Relaxed structures: Pd(111) on ZrO2(001) (baddeleyite structure)

The metal film is strained to fit the substrate, and the learned potential PET-MAD placed it. DFT then relaxed the substrate's upper half and the film's two nearest planes, with the rest of the film rigid.

The substrate's slab alone (64 O and 32 Zr atoms), relaxed in r2SCAN+rVV10:
96
Lattice="10.2613 0 0 0 10.4647 0 0 0 29.363" pbc="T T F"
O 1.502 1.522 5.5
O 6.633 1.522 5.5
O 1.502 6.755 5.5
O 6.633 6.755 5.5
O 3.831 4.196 5.853
O 8.961 4.196 5.853
O 3.831 9.428 5.853
O 8.961 9.428 5.853
Zr 0.28 0.241 6.418
Zr 5.411 0.241 6.418
Zr 0.28 5.473 6.418
Zr 5.411 5.473 6.418
Zr 2.656 2.785 6.655
Zr 7.787 2.785 6.655
Zr 2.656 8.018 6.655
Zr 7.787 8.018 6.655
O 4.166 1.551 7.164
O 9.296 1.551 7.164
O 4.166 6.784 7.164
O 9.296 6.784 7.164
O 1.073 3.913 7.59
O 6.204 3.913 7.59
O 1.073 9.145 7.59
O 6.204 9.145 7.59
O 1.43 1.223 8.071
O 6.561 1.223 8.071
O 1.43 6.456 8.071
O 6.561 6.456 8.071
O 3.413 3.55 8.598
O 8.543 3.55 8.598
O 3.413 8.783 8.598
O 8.543 8.783 8.598
Zr 5.085 2.394 9.004
Zr 10.216 2.394 9.004
Zr 5.085 7.626 9.004
Zr 10.216 7.626 9.004
Zr 2.214 4.996 9.369
Zr 7.345 4.996 9.369
Zr 2.214 10.229 9.369
Zr 7.345 10.229 9.369
O 3.872 0.945 9.763
O 9.002 0.945 9.763
O 3.872 6.177 9.763
O 9.002 6.177 9.763
O 0.624 3.881 10.402
O 5.754 3.881 10.402
O 0.624 9.114 10.402
O 5.754 9.114 10.402
O 1.077 1.329 10.714
O 6.207 1.329 10.714
O 1.077 6.562 10.714
O 6.207 6.562 10.714
O 3.002 4.274 11.239
O 8.132 4.274 11.239
O 3.002 9.506 11.239
O 8.132 9.506 11.239
Zr 4.639 0.237 11.675
Zr 9.77 0.237 11.675
Zr 4.639 5.469 11.675
Zr 9.77 5.469 11.675
Zr 1.778 2.849 12.033
Zr 6.908 2.849 12.033
Zr 1.778 8.081 12.033
Zr 6.908 8.081 12.033
O 3.437 1.673 12.448
O 8.568 1.673 12.448
O 3.437 6.906 12.448
O 8.568 6.906 12.448
O 0.306 4.016 12.957
O 5.436 4.016 12.957
O 0.306 9.249 12.957
O 5.436 9.249 12.957
O 0.647 1.33 13.477
O 5.777 1.33 13.477
O 0.647 6.562 13.477
O 5.777 6.562 13.477
O 2.706 3.705 13.861
O 7.837 3.705 13.861
O 2.706 8.937 13.861
O 7.837 8.937 13.861
Zr 4.199 2.454 14.391
Zr 9.33 2.454 14.391
Zr 4.199 7.686 14.391
Zr 9.33 7.686 14.391
Zr 1.453 5.005 14.624
Zr 6.584 5.005 14.624
Zr 1.453 10.237 14.624
Zr 6.584 10.237 14.624
O 3.021 1.054 15.202
O 8.152 1.054 15.202
O 3.021 6.287 15.202
O 8.152 6.287 15.202
O 0.226 3.724 15.535
O 5.357 3.724 15.535
O 0.226 8.956 15.535
O 5.357 8.956 15.535

The strained film alone (60 Pd atoms), relaxed in r2SCAN+rVV10:
60
Lattice="10.2613 0 0 0 10.4647 0 0 0 29.363" pbc="T T F"
Pd 2.908 0.696 17.972
Pd 5.644 1.394 17.972
Pd 8.38 2.091 17.972
Pd 0.855 2.789 17.972
Pd 3.592 3.486 17.972
Pd 6.328 4.184 17.972
Pd 9.065 4.882 17.972
Pd 1.539 5.58 17.972
Pd 4.276 6.277 17.972
Pd 7.012 6.975 17.972
Pd 9.749 7.672 17.972
Pd 2.224 8.37 17.972
Pd 4.96 9.068 17.972
Pd 7.696 9.765 17.972
Pd 0.171 10.463 17.972
Pd 4.481 0.168 20.131
Pd 7.218 0.865 20.131
Pd 9.954 1.563 20.131
Pd 2.429 2.261 20.131
Pd 5.165 2.958 20.131
Pd 7.902 3.656 20.131
Pd 0.377 4.354 20.131
Pd 3.113 5.051 20.131
Pd 5.85 5.749 20.131
Pd 8.586 6.447 20.131
Pd 1.061 7.144 20.131
Pd 3.797 7.842 20.131
Pd 6.534 8.54 20.131
Pd 9.27 9.237 20.131
Pd 1.745 9.935 20.131
Pd 8.798 0.351 22.258
Pd 1.273 1.049 22.258
Pd 4.009 1.747 22.258
Pd 6.746 2.444 22.258
Pd 9.482 3.142 22.258
Pd 1.957 3.84 22.258
Pd 4.694 4.537 22.258
Pd 7.43 5.235 22.258
Pd 10.166 5.933 22.258
Pd 2.641 6.63 22.258
Pd 5.378 7.328 22.258
Pd 8.114 8.026 22.258
Pd 0.589 8.723 22.258
Pd 3.325 9.421 22.258
Pd 6.062 10.119 22.258
Pd 2.869 0.584 24.504
Pd 5.606 1.282 24.504
Pd 8.342 1.979 24.504
Pd 0.817 2.677 24.504
Pd 3.553 3.375 24.504
Pd 6.29 4.072 24.504
Pd 9.026 4.77 24.504
Pd 1.501 5.468 24.504
Pd 4.237 6.165 24.504
Pd 6.974 6.863 24.504
Pd 9.71 7.561 24.504
Pd 2.185 8.258 24.504
Pd 4.922 8.956 24.504
Pd 7.658 9.653 24.504
Pd 0.133 10.351 24.504
